Tetragonal Na2WF4Cl2 from first principles

Na2WF4Cl2 was built from K2ReF4Cl2 (P4/mmm; itself a randomly generated crystal) by replacing Re by W, then replacing K by Na.

How was it computed?
We optimised the atoms and lattice with plane-wave PBE in GPAW, keeping the symmetry. For comparison we relaxed it with the machine-learned potential PET-MAD-S 1.6.

Computing times, on virtual CPUs of a shared server
Method | k-points | One run
PBE (GPAW) | 8×8×3 | 3 min on 2 CPUs
PET-MAD-S 1.6 | n/a | under 1 s on 1 CPU
One run is the wall time to compute the 9-atom cell from scratch, at fixed geometry with those k-points, plus any analysis of its bands, orbitals and charges, which differs between methods.

A machine-learned potential finds that this structure, once disturbed, distorts and gains at least 121 meV per atom. The density of states is a broadened average over interpolated bands, and can be 20% or more from the value at the Fermi level itself.

Where are the atoms?
data_Na2WF4Cl2
_symmetry_space_group_name_H-M 'P4/mmm'
_symmetry_Int_Tables_number 123
_cell_length_a 4.271
_cell_length_b 4.271
_cell_length_c 10.914
_cell_angle_alpha 90
_cell_angle_beta 90
_cell_angle_gamma 90
loop_
_atom_site_label
_atom_site_fract_x
_atom_site_fract_y
_atom_site_fract_z
F1 0 0 0.3245
F2 0 0.5 0.5
Cl1 0 0.5 0
Na1 0.5 0.5 0.1433
W1 0 0 0.5

What does the calculation predict?
Property | PBE | PET-MAD-S 1.6
Formation energy (eV/atom) | −1.700 | −1.892
Volume per atom (Å³) | 22.12 | 20.19
Density of states at E_F (states/eV per atom) | 0.87 | n/a

It has no band gap in PBE, and the states at the Fermi level are mainly W d.

What is known of its stability?
At 0 K, PET-MAD-S 1.6 finds it unstable, with imaginary vibration at the zone centre (down to 31i cm⁻¹).